Relaxed point defects in SrSiAlN3 (Cc)

Each is one defect in a periodic cell, named by the atoms that it adds and removes. Nearby atoms may have rearranged, and its site needn't be the most stable one. Unless it was free, the lattice is the bulk crystal's, which may come from another functional.

N in place of one Sr atom (Al12N37Si12Sr11, charge +1), loosely relaxed in r2SCAN:
72
Lattice="9.8647 0 0.0173 4.9324 -8.6437 0.0087 0.0359 0 -10.3156" pbc="T T T"
N 9.702 -7.406 -10.259
N 4.876 -4.544 -10.283
N 9.818 -1.898 -10.246
N 2.37 -3.631 -9.651
N 7.194 -0.811 -9.66
N 6.889 -6.657 -9.586
N 5.456 -6.951 -9.488
N 12.459 -6.365 -9.521
N 7.635 -3.595 -9.475
N 2.711 -0.669 -9.494
N 5.048 -6.819 -8.224
Si 13.008 -6.594 -7.926
Sr 9.914 -1.025 -7.889
Al 11.691 -3.756 -7.846
Si 8.211 -3.74 -7.789
Si 3.237 -0.882 -7.807
Al 6.764 -0.9 -7.847
Sr 10.001 -6.873 -7.731
Al 6.903 -6.591 -7.687
N 9.879 -4.116 -7.719
Sr 5.017 -3.814 -7.738
N 4.929 -1.128 -7.71
N 12.387 -7.924 -7.059
N 2.349 -2.149 -7.063
N 12.702 -5.163 -6.982
N 7.322 -5.003 -7.004
N 7.654 -8.04 -6.912
N 7.701 -2.267 -6.937
Al 1.776 -2.009 -5.261
Si 8.173 -7.799 -5.196
Al 11.68 -7.781 -5.243
N 9.857 -7.473 -5.196
Si 3.239 -4.929 -5.248
Al 6.741 -4.896 -5.21
N 4.925 -4.621 -5.217
Si 8.179 -2.018 -5.207
Sr 4.926 -7.635 -5.093
Sr 9.871 -4.709 -5.136
Sr 4.939 -1.818 -5.143
N 9.843 -1.662 -5.13
N 7.27 -6.528 -4.457
N 2.334 -3.647 -4.517
N 7.231 -0.762 -4.495
N 12.569 -6.38 -4.36
N 2.741 -0.63 -4.369
N 7.651 -3.5 -4.333
N 4.847 -6.914 -2.685
Al 6.65 -6.656 -2.654
Al 11.604 -3.75 -2.697
Si 3.173 -0.891 -2.665
Al 6.677 -0.896 -2.693
Sr 9.802 -6.839 -2.579
Si 13.038 -6.625 -2.627
N 9.804 -4.136 -2.58
Sr 4.899 -3.996 -2.624
Si 8.142 -3.745 -2.633
N 4.856 -1.219 -2.572
Sr 9.83 -0.834 -2.283
N 12.079 -7.895 -1.934
N 7.222 -5.042 -1.88
N 2.254 -2.14 -1.915
N 7.583 -8.06 -1.781
N 12.556 -5.137 -1.77
N 7.621 -2.279 -1.755
Si 8.027 -7.897 -0.104
Al 11.625 -7.807 -0.127
Si 3.179 -4.932 -0.1
Al 6.613 -4.863 -0.144
Al 1.74 -2.05 -0.107
Si 8.096 -2.085 -0.051
Sr 9.91 -4.666 -0.021
Sr 4.876 -1.836 -0.037

N in place of one Sr atom (Al12N37Si12Sr11, charge -1, atomic moments summing to 1.3 μB), loosely relaxed in r2SCAN:
72
Lattice="9.8647 0 0.0173 4.9324 -8.6437 0.0087 0.0359 0 -10.3156" pbc="T T T"
Sr 9.879 -4.846 -10.296
N 4.908 -4.47 -10.295
N 9.824 -1.678 -10.239
N 2.305 -3.645 -9.655
N 7.417 -6.468 -9.6
N 7.216 -0.803 -9.63
N 12.551 -6.358 -9.469
N 7.683 -3.543 -9.513
N 2.774 -0.645 -9.511
Al 6.705 -6.616 -7.886
Sr 9.886 -6.857 -7.768
Si 13.103 -6.596 -7.812
Si 8.165 -3.736 -7.79
Al 11.631 -3.737 -7.832
Si 3.212 -0.855 -7.796
Al 6.716 -0.88 -7.818
N 9.83 -4.09 -7.738
Sr 4.945 -3.985 -7.74
N 4.897 -1.181 -7.701
Sr 9.866 -0.822 -7.746
N 4.906 -6.824 -7.64
N 12.224 -7.904 -7.058
N 2.28 -2.111 -7.071
N 7.251 -4.996 -7.05
N 7.631 -8.01 -6.929
N 12.558 -5.119 -6.907
N 7.69 -2.244 -6.93
Al 11.651 -7.759 -5.265
Al 6.714 -4.869 -5.254
Al 1.754 -1.98 -5.262
Si 8.143 -7.764 -5.23
Sr 4.944 -7.484 -5.166
N 9.83 -7.449 -5.178
Si 3.195 -4.88 -5.229
Sr 9.87 -4.715 -5.16
Si 8.158 -2 -5.216
Sr 4.915 -1.822 -5.156
N 4.886 -4.537 -5.148
N 9.822 -1.617 -5.115
N 7.269 -6.485 -4.47
N 2.29 -3.604 -4.481
N 7.208 -0.751 -4.496
N 2.721 -0.602 -4.36
N 12.545 -6.357 -4.335
N 7.672 -3.488 -4.336
N 4.887 -6.864 -2.691
Al 6.697 -6.628 -2.653
Al 11.615 -3.739 -2.659
Al 6.691 -0.875 -2.7
Si 3.199 -0.844 -2.658
Sr 9.897 -6.853 -2.588
Si 13.082 -6.609 -2.622
Sr 4.929 -3.988 -2.565
Si 8.148 -3.744 -2.629
N 4.875 -1.221 -2.586
N 9.814 -4.102 -2.523
Sr 9.85 -0.802 -2.518
N 12.173 -7.91 -1.931
N 7.218 -5.001 -1.891
N 2.254 -2.099 -1.91
N 7.682 -8.005 -1.79
N 7.672 -2.241 -1.763
N 12.569 -5.134 -1.75
Si 8.131 -7.789 -0.072
Al 11.729 -7.783 -0.103
Al 6.646 -4.97 -0.095
Si 3.222 -4.94 -0.061
Si 7.979 -2.091 -0.053
Al 1.866 -2.032 -0.102
N 9.854 -7.532 -0.022
Sr 4.907 -1.777 -0.002
N 9.881 -0.345 0.004

N in place of one Sr atom (Al12N37Si12Sr11, charge -3), loosely relaxed in r2SCAN:
72
Lattice="9.8647 0 0.0173 4.9324 -8.6437 0.0087 0.0359 0 -10.3156" pbc="T T T"
N 0.412 -0.646 -10.306
N 9.704 -2.127 -10.19
N 7.412 -6.49 -9.593
N 2.356 -3.566 -9.649
N 7.209 -0.798 -9.624
N 12.556 -6.332 -9.464
N 7.517 -3.57 -9.457
N 3.001 -0.631 -9.507
Sr 9.805 -0.802 -7.971
Al 6.715 -6.627 -7.871
Al 11.623 -3.704 -7.851
Sr 9.885 -6.82 -7.815
Si 13.105 -6.569 -7.805
Sr 4.966 -3.99 -7.769
Si 8.152 -3.749 -7.792
Si 3.261 -0.853 -7.799
Al 6.722 -0.884 -7.808
N 9.821 -4.148 -7.719
N 4.909 -6.784 -7.607
N 4.931 -1.225 -7.613
N 12.216 -7.882 -7.07
N 2.261 -2.076 -7.089
N 7.253 -5.01 -7.026
N 7.672 -8.001 -6.938
N 12.552 -5.096 -6.912
N 7.7 -2.254 -6.928
Al 11.632 -7.749 -5.28
Al 6.689 -4.883 -5.254
Al 1.728 -1.957 -5.278
Si 8.149 -7.757 -5.239
Sr 4.935 -7.602 -5.155
N 9.826 -7.408 -5.174
Si 3.189 -4.871 -5.238
Sr 9.856 -4.693 -5.166
Si 8.155 -1.995 -5.217
N 4.872 -4.518 -5.149
Sr 4.911 -1.846 -5.137
N 9.807 -1.635 -5.091
N 7.247 -6.495 -4.475
N 2.285 -3.589 -4.497
N 7.186 -0.741 -4.515
N 2.735 -0.598 -4.381
N 12.546 -6.354 -4.349
N 7.632 -3.486 -4.345
N 4.888 -6.818 -2.697
Al 6.703 -6.628 -2.657
Al 11.596 -3.694 -2.669
Al 6.685 -0.87 -2.704
Si 3.195 -0.835 -2.663
Sr 9.903 -6.813 -2.562
Si 13.079 -6.586 -2.636
N 9.795 -4.111 -2.585
Sr 4.924 -3.988 -2.563
Si 8.128 -3.729 -2.641
N 4.875 -1.199 -2.592
Sr 9.796 -0.755 -2.257
N 12.196 -7.902 -1.941
N 7.221 -5.005 -1.892
N 2.281 -2.094 -1.915
N 7.709 -7.985 -1.796
N 12.533 -5.121 -1.758
N 7.565 -2.269 -1.759
Si 8.189 -7.783 -0.068
Al 11.743 -7.775 -0.102
N 9.893 -7.441 -0.057
Al 6.629 -4.999 -0.093
Si 3.194 -4.897 -0.059
Al 1.773 -1.861 -0.083
Sr 9.862 -4.659 0.006
N 4.856 -4.509 -0.02
Si 7.975 -2.134 -0.023
Sr 4.924 -1.836 -0.014

N in place of one Sr atom (Al12N37Si12Sr11, charge -5), loosely relaxed in r2SCAN:
72
Lattice="9.8647 0 0.0173 4.9324 -8.6437 0.0087 0.0359 0 -10.3156" pbc="T T T"
N 4.868 -4.467 -10.271
Sr 9.678 -4.762 -10.219
N 2.254 -3.738 -9.628
N 7.294 -0.755 -9.637
N 12.662 -6.447 -9.451
N 2.645 -0.673 -9.475
N 7.552 -3.503 -9.365
Sr 4.886 -8.43 -9.26
N 7.776 -6.333 -9.25
Sr 9.847 -6.914 -7.817
Sr 5.02 -3.928 -7.764
Al 11.584 -3.712 -7.808
Si 3.166 -0.854 -7.781
Al 6.8 -0.863 -7.816
Al 6.813 -6.506 -7.687
Si 13.107 -6.51 -7.728
Si 8.161 -3.696 -7.72
N 4.909 -1.097 -7.735
N 4.951 -6.611 -7.566
N 9.815 -4.143 -7.64
N 12.261 -7.864 -7.033
N 2.382 -2.172 -7.02
N 7.615 -8.027 -6.86
N 12.543 -5.082 -6.888
N 7.282 -4.926 -6.86
N 7.645 -2.233 -6.837
Sr 4.927 -7.758 -5.288
Al 11.625 -7.773 -5.257
Al 1.729 -2.036 -5.268
Si 8.122 -7.811 -5.165
Si 3.173 -4.885 -5.204
Si 8.163 -2.028 -5.16
Sr 4.951 -1.853 -5.202
N 9.814 -7.508 -5.147
Al 6.657 -4.927 -5.125
Sr 9.8 -4.759 -5.139
N 4.843 -4.503 -5.101
N 9.818 -1.743 -4.944
N 2.236 -3.648 -4.461
N 7.232 -0.74 -4.478
N 7.233 -6.558 -4.399
N 12.454 -6.355 -4.36
N 2.759 -0.71 -4.389
N 7.608 -3.507 -4.259
N 4.811 -6.937 -2.955
Si 13.052 -6.657 -2.693
N 4.925 -1.413 -2.655
Si 3.263 -0.959 -2.699
Al 6.707 -0.947 -2.689
Si 8.121 -3.787 -2.571
Al 11.592 -3.787 -2.639
Sr 9.86 -6.828 -2.541
N 9.793 -4.171 -2.527
Sr 4.969 -4.032 -2.503
Al 6.584 -6.803 -2.409
Sr 9.866 -0.83 -2.332
N 7.902 -8.128 -1.924
N 12.166 -7.949 -1.929
N 2.3 -2.173 -1.882
N 12.573 -5.196 -1.752
N 7.233 -5.072 -1.831
N 7.629 -2.297 -1.721
N 6.097 -7.247 -0.56
Al 11.645 -7.774 -0.116
Si 7.809 -7.736 -0.091
N 9.81 -7.563 -0.052
Al 6.468 -5.413 -0.08
Al 1.723 -2.128 -0.073
Si 3.203 -4.97 -0.046
Si 8.071 -2.145 0.01
N 9.769 -1.992 -0.012
Sr 4.867 -1.658 -0.007

N in place of one Sr atom (Al12N37Si12Sr11, charge -2, atomic moments summing to 0.7 μB), loosely relaxed in r2SCAN:
72
Lattice="9.8647 0 0.0173 4.9324 -8.6437 0.0087 0.0359 0 -10.3156" pbc="T T T"
N 9.712 -2.079 -10.24
N 2.347 -3.58 -9.655
N 7.41 -6.479 -9.593
N 7.225 -0.79 -9.617
N 12.548 -6.331 -9.465
N 7.536 -3.562 -9.459
N 2.919 -0.628 -9.495
Al 6.714 -6.617 -7.873
Al 11.628 -3.705 -7.851
Sr 9.813 -0.786 -7.884
Sr 9.891 -6.82 -7.79
Si 13.101 -6.574 -7.811
Sr 4.967 -3.982 -7.764
Si 8.147 -3.739 -7.785
Al 6.716 -0.879 -7.806
Si 3.239 -0.845 -7.789
N 9.82 -4.1 -7.745
N 4.907 -6.803 -7.632
N 4.916 -1.202 -7.64
N 12.225 -7.889 -7.063
N 2.255 -2.079 -7.083
N 7.261 -5.005 -7.023
N 7.658 -7.993 -6.93
N 12.555 -5.099 -6.913
N 7.698 -2.241 -6.922
Al 11.643 -7.748 -5.271
Al 1.74 -1.957 -5.272
Si 8.151 -7.752 -5.233
Sr 4.94 -7.535 -5.163
N 9.832 -7.417 -5.174
Si 3.191 -4.87 -5.236
Al 6.703 -4.871 -5.247
Sr 9.857 -4.696 -5.17
N 4.879 -4.53 -5.15
Si 8.158 -1.987 -5.211
Sr 4.916 -1.839 -5.143
N 9.814 -1.608 -5.093
N 7.257 -6.485 -4.465
N 2.283 -3.593 -4.498
N 7.196 -0.739 -4.5
N 2.735 -0.592 -4.372
N 12.551 -6.351 -4.343
N 7.646 -3.477 -4.337
N 4.887 -6.844 -2.686
Al 11.603 -3.715 -2.674
Al 6.684 -0.87 -2.697
Si 3.198 -0.837 -2.663
Sr 9.902 -6.824 -2.571
Al 6.701 -6.628 -2.649
Si 13.079 -6.595 -2.626
N 9.798 -4.102 -2.573
Sr 4.924 -3.976 -2.558
Si 8.131 -3.735 -2.635
N 4.875 -1.202 -2.587
Sr 9.823 -0.768 -2.392
N 12.188 -7.907 -1.935
N 7.222 -5.004 -1.885
N 2.278 -2.103 -1.929
N 7.697 -7.996 -1.787
N 12.543 -5.126 -1.757
N 7.603 -2.258 -1.752
Si 8.169 -7.781 -0.062
Al 11.741 -7.771 -0.101
Al 6.625 -4.992 -0.091
Si 3.203 -4.906 -0.063
Al 1.82 -1.917 -0.116
N 9.881 -7.477 -0.036
Sr 9.856 -4.72 0.004
N 4.858 -4.494 -0.012
Si 7.938 -2.132 -0.022
Sr 4.913 -1.811 0
N 10.196 -0.756 -0.019

N in place of one Sr atom (Al12N37Si12Sr11, charge -4, atomic moments summing to 0.7 μB), loosely relaxed in r2SCAN:
72
Lattice="9.8647 0 0.0173 4.9324 -8.6437 0.0087 0.0359 0 -10.3156" pbc="T T T"
N 4.86 -4.428 -10.266
Sr 9.727 -4.75 -10.24
N 2.251 -3.732 -9.625
N 7.279 -0.771 -9.638
N 12.663 -6.452 -9.454
N 2.644 -0.665 -9.485
N 7.544 -3.541 -9.411
N 7.703 -6.359 -9.284
Sr 14.712 -8.448 -9.219
Sr 9.832 -6.914 -7.796
Al 11.577 -3.719 -7.809
Si 3.162 -0.857 -7.784
Al 6.781 -0.864 -7.815
Al 6.775 -6.528 -7.68
Si 13.085 -6.522 -7.72
N 9.804 -4.161 -7.671
Sr 4.978 -3.937 -7.732
Si 8.151 -3.711 -7.739
N 4.899 -1.099 -7.742
N 4.928 -6.639 -7.55
N 12.225 -7.864 -7.035
N 2.382 -2.179 -7.025
N 7.61 -8.028 -6.86
N 12.528 -5.092 -6.873
N 7.27 -4.942 -6.886
N 7.637 -2.245 -6.866
Al 1.732 -2.042 -5.277
Sr 4.931 -7.753 -5.25
Si 8.119 -7.81 -5.166
Al 11.627 -7.774 -5.248
Si 3.182 -4.899 -5.193
Sr 9.813 -4.731 -5.154
Si 8.157 -2.033 -5.187
Sr 4.947 -1.847 -5.201
N 9.81 -7.49 -5.134
Al 6.662 -4.922 -5.141
N 4.851 -4.52 -5.085
N 9.816 -1.756 -4.974
N 2.248 -3.656 -4.458
N 7.236 -0.746 -4.484
N 7.227 -6.553 -4.392
N 2.745 -0.704 -4.384
N 12.525 -6.389 -4.34
N 7.615 -3.51 -4.283
N 4.849 -7.007 -2.795
N 4.923 -1.387 -2.652
Si 3.259 -0.962 -2.7
Al 6.706 -0.938 -2.693
Sr 9.86 -6.835 -2.552
Si 13.069 -6.673 -2.65
Si 8.138 -3.77 -2.6
Al 11.61 -3.793 -2.64
N 9.808 -4.158 -2.54
Sr 4.959 -4.006 -2.509
Al 6.647 -6.748 -2.445
Sr 9.872 -0.946 -2.405
N 7.852 -8.128 -1.911
N 12.142 -7.945 -1.922
N 2.31 -2.178 -1.879
N 7.252 -5.041 -1.848
N 12.584 -5.2 -1.747
N 7.628 -2.294 -1.741
N 6.156 -7.119 -0.446
Si 7.894 -7.761 -0.105
Al 11.632 -7.784 -0.109
Al 6.531 -5.21 -0.069
Al 1.722 -2.123 -0.074
N 9.785 -7.562 -0.049
Si 3.202 -4.961 -0.041
Si 8.063 -2.147 -0.014
N 9.762 -1.986 -0.022
Sr 4.87 -1.695 -0.007

N in place of one Al atom (Al11N37Si12Sr12, charge +2), loosely relaxed in r2SCAN:
72
Lattice="9.8647 0 0.0173 4.9324 -8.6437 0.0087 0.0359 0 -10.3156" pbc="T T T"
Si 8.15 -7.816 -10.281
N 4.911 -4.57 -10.3
N 9.843 -1.651 -10.281
N 9.808 -7.42 -10.224
N 2.312 -3.652 -9.617
N 7.678 -3.452 -9.556
N 7.241 -0.74 -9.648
N 12.636 -6.401 -9.491
N 7.321 -6.304 -9.433
N 2.68 -0.597 -9.42
N 6.624 -6.143 -8.158
N 5.592 -6.78 -7.875
Si 8.168 -3.726 -7.909
Al 6.711 -0.938 -7.859
Si 12.64 -6.545 -7.812
Al 11.591 -3.767 -7.829
Sr 9.516 -6.879 -7.658
N 9.793 -4.155 -7.721
Sr 4.847 -3.896 -7.737
N 4.908 -1.238 -7.741
Sr 9.971 -1.021 -7.715
Si 3.214 -0.917 -7.713
N 7.165 -5.149 -7.317
N 12.276 -7.963 -7.028
N 2.337 -2.242 -7.033
N 12.53 -5.151 -6.886
N 7.627 -2.357 -6.943
N 7.653 -8.233 -6.746
Al 6.699 -4.958 -5.283
Si 8.135 -7.864 -5.152
Al 11.644 -7.81 -5.203
Sr 4.996 -7.546 -5.216
Si 3.212 -4.926 -5.183
N 4.897 -4.639 -5.229
Si 8.145 -2.074 -5.235
Al 1.789 -2.013 -5.236
N 9.823 -1.727 -5.183
N 9.836 -7.504 -5.098
Sr 9.936 -4.715 -5.106
Sr 4.899 -1.785 -5.132
N 7.27 -6.523 -4.466
N 7.234 -0.804 -4.49
N 2.359 -3.634 -4.44
N 7.653 -3.573 -4.392
N 12.583 -6.405 -4.333
N 2.658 -0.637 -4.214
Al 6.696 -6.644 -2.669
Si 8.149 -3.759 -2.658
Al 6.702 -0.881 -2.675
N 4.884 -6.961 -2.596
Sr 9.828 -6.861 -2.551
Si 13.066 -6.641 -2.628
N 9.829 -4.07 -2.575
Sr 4.926 -3.95 -2.618
Al 11.649 -3.759 -2.632
Sr 9.893 -1.089 -2.613
Si 3.188 -0.87 -2.557
N 4.878 -1.148 -2.522
N 12.149 -7.897 -1.881
N 7.252 -5.032 -1.885
N 7.652 -2.268 -1.797
N 2.329 -2.166 -1.827
N 12.578 -5.158 -1.74
N 7.576 -8.004 -1.64
Al 11.587 -7.791 -0.097
Si 3.2 -4.876 -0.086
Al 6.682 -4.778 -0.141
Al 1.747 -2.007 -0.069
Si 8.134 -1.98 -0.098
Sr 4.955 -7.593 -0.049
Sr 9.845 -4.702 -0.031
Sr 4.894 -1.818 -0.004

N in place of one Al atom (Al11N37Si12Sr12, charge -2, atomic moments summing to 1.4 μB), loosely relaxed in r2SCAN:
72
Lattice="9.8647 0 0.0173 4.9324 -8.6437 0.0087 0.0359 0 -10.3156" pbc="T T T"
Sr 9.926 -4.704 -10.294
Sr 4.987 -1.845 -10.293
Sr 5.128 -7.478 -10.157
N 7.401 -6.443 -9.809
N 2.386 -3.62 -9.678
N 7.277 -0.718 -9.653
N 12.581 -6.347 -9.544
N 7.697 -3.454 -9.497
N 2.77 -0.622 -9.48
Al 11.761 -3.77 -7.857
Al 6.66 -0.819 -7.875
Sr 9.142 -6.655 -7.795
Si 12.683 -6.625 -7.822
Sr 5.215 -4.123 -7.755
N 9.941 -3.932 -7.806
Si 8.255 -3.602 -7.772
N 4.933 -1.433 -7.781
Si 3.286 -0.95 -7.75
Sr 10.084 -1.187 -7.73
N 4.394 -7.428 -7.643
N 5.434 -6.639 -7.614
N 11.657 -7.753 -7.143
N 2.395 -2.234 -7.019
N 7.774 -2.071 -6.96
N 12.666 -5.138 -6.939
N 7.545 -4.816 -6.877
N 7.713 -8.278 -6.743
Al 11.553 -7.72 -5.272
Sr 5.058 -7.563 -5.155
Si 3.264 -4.916 -5.243
Al 6.792 -4.89 -5.237
Sr 9.859 -4.668 -5.224
N 4.947 -4.591 -5.157
Al 1.821 -2.02 -5.247
Si 8.179 -1.951 -5.232
Sr 4.94 -1.824 -5.209
Si 8.15 -7.85 -5.143
N 9.871 -1.683 -5.104
N 9.79 -7.421 -4.962
N 2.358 -3.654 -4.486
N 7.242 -0.691 -4.526
N 7.246 -6.532 -4.437
N 12.643 -6.404 -4.378
N 7.663 -3.425 -4.33
N 2.718 -0.679 -4.266
Al 11.666 -3.761 -2.68
Si 8.173 -3.684 -2.657
Al 6.727 -0.855 -2.71
Al 6.733 -6.633 -2.644
Si 13.101 -6.636 -2.648
N 9.849 -4.054 -2.572
Sr 4.963 -3.95 -2.609
N 4.932 -1.256 -2.57
Si 3.258 -0.901 -2.625
N 4.913 -6.975 -2.533
Sr 9.858 -6.772 -2.546
Sr 9.948 -1.027 -2.541
N 7.245 -4.955 -1.955
N 12.147 -7.873 -1.931
N 2.354 -2.168 -1.882
N 7.676 -8.064 -1.782
N 12.611 -5.142 -1.787
N 7.706 -2.207 -1.773
Si 8.168 -7.788 -0.091
Al 11.64 -7.773 -0.117
Si 3.235 -4.892 -0.104
Al 6.769 -4.871 -0.13
Al 1.806 -1.996 -0.104
Si 8.166 -1.973 -0.06
N 9.848 -7.495 -0.002
N 4.921 -4.611 -0.024
N 9.854 -1.651 0.004

N in place of one Al atom (Al11N37Si12Sr12, charge -4), loosely relaxed in r2SCAN:
72
Lattice="9.8647 0 0.0173 4.9324 -8.6437 0.0087 0.0359 0 -10.3156" pbc="T T T"
Sr 9.94 -4.67 -10.267
Sr 5.005 -1.942 -10.27
Sr 5.072 -7.472 -9.936
N 7.418 -6.42 -9.865
N 2.391 -3.598 -9.673
N 7.252 -0.725 -9.679
N 12.524 -6.315 -9.517
N 7.698 -3.448 -9.528
N 2.816 -0.623 -9.478
Sr 9.054 -6.588 -7.863
Al 6.641 -0.81 -7.885
Si 12.58 -6.681 -7.76
Sr 5.238 -4.616 -7.781
N 9.928 -3.9 -7.819
Al 11.748 -3.735 -7.845
Si 8.246 -3.547 -7.779
N 4.977 -1.621 -7.839
Si 3.379 -0.997 -7.752
Sr 10.096 -1.033 -7.728
N 5.426 -7.057 -7.638
N 13.923 -7.618 -7.435
N 11.367 -7.719 -7.173
N 2.39 -2.204 -7.005
N 7.799 -2.033 -6.968
N 12.557 -5.137 -6.904
N 7.547 -4.78 -6.881
N 8.061 -8.342 -6.691
Al 11.537 -7.709 -5.281
Sr 5.069 -7.539 -5.261
Sr 4.939 -1.859 -5.296
Si 3.248 -4.92 -5.247
Al 6.796 -4.885 -5.239
Sr 9.88 -4.677 -5.248
N 4.939 -4.596 -5.172
Al 1.828 -2.006 -5.237
Si 8.196 -1.931 -5.247
Si 8.238 -7.844 -5.094
N 9.884 -1.692 -5.07
N 9.836 -7.378 -4.765
N 7.28 -6.518 -4.453
N 2.379 -3.638 -4.465
N 7.236 -0.687 -4.546
N 12.64 -6.394 -4.372
N 7.669 -3.413 -4.352
N 2.73 -0.674 -4.254
Al 6.732 -6.627 -2.661
Si 13.102 -6.632 -2.656
Si 8.176 -3.655 -2.68
Al 11.655 -3.734 -2.675
Al 6.712 -0.843 -2.731
Sr 4.927 -3.966 -2.639
N 9.845 -4.036 -2.57
N 4.937 -1.302 -2.56
Si 3.278 -0.901 -2.627
N 4.915 -6.925 -2.536
Sr 9.877 -6.685 -2.483
Sr 9.956 -0.932 -2.529
N 7.232 -4.925 -1.995
N 12.149 -7.869 -1.933
N 2.347 -2.15 -1.873
N 7.697 -8.057 -1.798
N 12.573 -5.139 -1.784
N 7.728 -2.182 -1.797
Al 6.758 -4.868 -0.178
Si 8.174 -7.789 -0.106
Al 11.635 -7.766 -0.11
Si 3.211 -4.897 -0.099
N 4.905 -4.62 -0.072
Al 1.811 -1.973 -0.091
Si 8.17 -1.958 -0.076
N 9.848 -7.479 -0.01
N 9.858 -1.644 0.004

N in place of one Al atom (Al11N37Si12Sr12, charge -6), loosely relaxed in r2SCAN:
72
Lattice="9.8647 0 0.0173 4.9324 -8.6437 0.0087 0.0359 0 -10.3156" pbc="T T T"
Sr 4.996 -1.936 -10.267
Sr 9.995 -4.807 -10.079
Sr 5.109 -7.514 -9.945
N 7.458 -6.429 -9.868
N 12.745 -6.392 -9.734
N 2.431 -3.637 -9.692
N 7.251 -0.757 -9.676
N 7.708 -3.455 -9.511
N 2.799 -0.625 -9.495
Sr 9.128 -6.556 -7.857
Al 11.69 -3.846 -7.854
N 4.938 -1.648 -7.862
Al 6.608 -0.803 -7.869
Si 12.276 -6.531 -7.845
Sr 5.148 -4.601 -7.78
Si 3.341 -1.014 -7.766
N 9.861 -3.757 -7.727
Si 8.188 -3.54 -7.748
Sr 9.981 -1.021 -7.724
N 5.238 -7.021 -7.642
N 13.717 -7.552 -7.483
N 11.271 -7.8 -7.094
N 2.321 -2.207 -7.059
N 7.492 -4.801 -6.897
N 7.711 -2.035 -6.918
N 12.618 -5.068 -6.8
N 8.066 -8.347 -6.698
Al 11.551 -7.72 -5.266
Sr 5.002 -7.528 -5.315
Sr 9.933 -4.666 -5.263
Al 1.832 -1.999 -5.275
Sr 4.976 -1.818 -5.337
Si 3.29 -4.881 -5.194
Al 6.813 -4.881 -5.234
Si 8.2 -1.933 -5.229
Si 8.241 -7.845 -5.1
N 4.983 -4.561 -5.087
N 9.887 -1.67 -5.072
N 9.836 -7.387 -4.717
N 7.262 -6.534 -4.475
N 2.384 -3.601 -4.451
N 7.271 -0.69 -4.497
N 12.651 -6.381 -4.364
N 7.718 -3.425 -4.339
N 2.74 -0.68 -4.264
Al 6.743 -6.64 -2.679
Si 13.13 -6.625 -2.663
Si 8.21 -3.675 -2.66
Al 11.681 -3.72 -2.667
Al 6.718 -0.843 -2.719
N 9.878 -4.036 -2.559
Sr 5 -3.917 -2.633
N 4.942 -1.304 -2.572
Si 3.283 -0.899 -2.635
N 4.936 -6.961 -2.548
Sr 9.959 -0.932 -2.531
Sr 9.897 -6.641 -2.433
N 12.153 -7.866 -1.962
N 7.256 -4.95 -2.011
N 12.67 -5.096 -1.866
N 2.342 -2.13 -1.869
N 7.727 -8.049 -1.812
N 7.731 -2.2 -1.788
Si 3.284 -4.916 -0.17
Al 6.804 -4.87 -0.178
Si 8.198 -7.805 -0.106
Al 11.694 -7.781 -0.132
N 4.972 -4.568 -0.106
Al 1.814 -2.012 -0.077
Si 8.183 -1.991 -0.062
N 9.883 -7.565 -0.022
N 9.865 -1.65 0.001

N in place of one Al atom (Al11N37Si12Sr12, charge +1, atomic moments summing to 0.7 μB), loosely relaxed in r2SCAN:
72
Lattice="9.8647 0 0.0173 4.9324 -8.6437 0.0087 0.0359 0 -10.3156" pbc="T T T"
N 9.829 -1.682 -10.288
Si 8.089 -7.798 -10.241
N 9.764 -7.395 -10.211
N 7.239 -0.735 -9.662
N 2.26 -3.666 -9.62
N 7.662 -3.487 -9.552
N 7.065 -6.392 -9.468
N 12.661 -6.395 -9.501
N 2.681 -0.626 -9.413
N 6.397 -6.145 -8.17
N 5.187 -6.751 -7.852
Si 8.124 -3.78 -7.892
Si 13.135 -6.551 -7.826
Al 11.602 -3.82 -7.81
Al 6.78 -0.892 -7.844
N 9.767 -4.196 -7.696
Sr 4.856 -3.806 -7.727
N 4.95 -1.155 -7.729
Sr 9.978 -1.023 -7.72
Si 3.233 -0.89 -7.711
Sr 9.7 -6.899 -7.65
N 7.038 -5.159 -7.305
N 12.49 -7.952 -7.039
N 2.375 -2.247 -7.041
N 12.598 -5.168 -6.903
N 7.623 -2.375 -6.938
N 7.668 -8.201 -6.762
Al 6.694 -4.965 -5.294
Si 8.167 -7.851 -5.173
Al 11.723 -7.806 -5.249
Sr 5.042 -7.578 -5.217
Si 3.232 -4.927 -5.209
N 4.909 -4.604 -5.181
Si 8.156 -2.088 -5.24
Al 1.804 -2.029 -5.247
N 9.837 -1.74 -5.188
N 9.885 -7.523 -5.115
Sr 9.945 -4.738 -5.091
Sr 4.93 -1.759 -5.13
N 7.26 -0.808 -4.483
N 7.318 -6.516 -4.45
N 2.354 -3.645 -4.447
N 7.668 -3.583 -4.393
N 12.605 -6.402 -4.337
N 2.666 -0.632 -4.228
Al 6.695 -6.64 -2.662
Si 8.139 -3.766 -2.658
Al 6.708 -0.866 -2.673
N 4.884 -6.979 -2.594
Sr 9.819 -6.881 -2.552
Si 13.067 -6.631 -2.635
N 9.823 -4.076 -2.566
Sr 4.909 -3.929 -2.61
Al 11.649 -3.766 -2.638
Sr 9.884 -1.12 -2.623
Si 3.183 -0.858 -2.558
N 4.878 -1.128 -2.523
N 12.141 -7.881 -1.872
N 7.233 -5.027 -1.874
N 12.577 -5.154 -1.752
N 7.641 -2.27 -1.797
N 2.323 -2.161 -1.836
N 7.557 -8.01 -1.63
Al 11.584 -7.746 -0.07
Sr 4.888 -7.649 -0.088
Si 3.18 -4.881 -0.08
Al 6.617 -4.795 -0.128
Al 1.739 -2.022 -0.066
Si 8.117 -2.002 -0.09
Sr 9.833 -4.687 -0.022
N 4.833 -4.463 -0.002
Sr 4.895 -1.771 0.001
